Relaxed structures: I4/mmm In(101) on Pm-3m RuAl(110)

5 cells of In(101) on 4 of RuAl(110), with [10-1] along [001]; the film is strained by +3.4% and +1.9% in the plane and −4.4% along its normal. The learned potential PET-MAD placed the film on the substrate, for up to three pairs of terminations. DFT then relaxed up to 6 Å on each side of the interface, with the rest of the substrate held and the rest of the film rigid, and the same atoms of each slab alone.

The interface (Al24In25Ru24), relaxed in r2SCAN+rVV10:
73
Lattice="-5.9573 0 0 -2.9786 -8.4249 0 0 0 38.4" pbc="T T F"
Ru -5.954 -6.322 7.63
Ru -2.975 -6.322 7.63
Ru -5.954 -2.109 7.63
Ru -2.975 -2.109 7.63
Al -7.444 -4.215 7.663
Al -4.465 -4.215 7.663
Al -4.465 -0.003 7.663
Al -1.486 -0.003 7.663
Al -7.445 -6.323 9.702
Al -4.466 -6.323 9.702
Ru -5.955 -4.217 9.736
Ru -2.977 -4.217 9.736
Al -4.466 -2.11 9.702
Al -1.487 -2.11 9.702
Ru -5.955 -0.004 9.736
Ru -2.977 -0.004 9.736
Ru -5.956 -6.32 11.805
Ru -2.977 -6.32 11.805
Al -7.445 -4.214 11.821
Al -4.467 -4.214 11.821
Ru -5.956 -2.108 11.805
Ru -2.977 -2.108 11.805
Al -4.467 -0.002 11.821
Al -1.488 -0.002 11.821
Al -7.435 -6.318 13.898
Al -4.477 -6.316 13.899
Ru -5.956 -4.208 13.923
Ru -2.977 -4.209 13.924
Al -4.466 -2.105 13.899
Al -1.488 -2.105 13.898
Ru -2.977 -0.001 13.923
Ru 0.001 0.001 13.924
Ru -5.957 -6.315 16.008
Ru -2.977 -6.315 15.954
Ru -5.957 -2.109 15.99
Ru -2.976 -2.095 15.991
Al -7.437 -8.417 16.057
Al -4.477 -8.416 16.052
Al -7.436 -4.211 16.052
Al -4.476 -4.212 16.055
Al -7.505 -6.318 17.992
Al -4.408 -6.307 17.987
Al -4.468 -2.097 17.974
Al -1.488 -2.098 17.985
Ru -2.972 -4.199 18.177
Ru -0.007 0 18.177
Ru -5.954 -8.369 18.281
Ru -5.961 -4.253 18.275
In -5.949 -6.306 20.442
In -4.426 -3.681 20.427
In -4.513 -0.492 20.431
In -1.554 -3.735 20.476
In -1.419 -0.45 20.484
In -4.347 -6.932 23.003
In -7.5 -5.446 23.05
In -1.521 -2.028 23.088
In -4.504 -3.66 23.278
In -4.392 -0.346 23.273
In -2.592 -7.186 25.671
In -5.571 -5.501 25.671
In -2.592 -3.816 25.671
In -5.571 -2.131 25.671
In -2.592 -0.446 25.671
In -6.586 -7.193 28.193
In -3.607 -5.508 28.193
In -6.586 -3.824 28.193
In -3.607 -2.139 28.193
In -0.629 -0.454 28.193
In -4.622 -7.184 30.827
In -7.601 -5.499 30.827
In -4.622 -3.814 30.827
In -1.643 -2.129 30.827
In -4.622 -0.444 30.827

The strained slab of I4/mmm In(101) alone (In25), relaxed in r2SCAN+rVV10:
25
Lattice="-5.9573 0 0 -2.9786 -8.4249 0 0 0 24" pbc="T T F"
In -6.574 -6.884 6.879
In -3.596 -5.199 6.879
In -6.574 -3.514 6.879
In -3.596 -1.829 6.879
In -0.617 -0.144 6.879
In -4.511 -6.869 9.498
In -7.489 -5.184 9.498
In -4.511 -3.499 9.498
In -1.532 -1.814 9.498
In -4.511 -0.129 9.498
In -2.602 -6.893 11.995
In -5.581 -5.208 11.995
In -2.602 -3.523 11.995
In -5.581 -1.839 11.995
In -2.602 -0.154 11.995
In -6.596 -6.901 14.518
In -3.618 -5.216 14.518
In -6.596 -3.531 14.518
In -3.618 -1.846 14.518
In -0.639 -0.161 14.518
In -4.632 -6.891 17.152
In -7.611 -5.206 17.152
In -4.632 -3.521 17.152
In -1.653 -1.836 17.152
In -4.632 -0.151 17.152
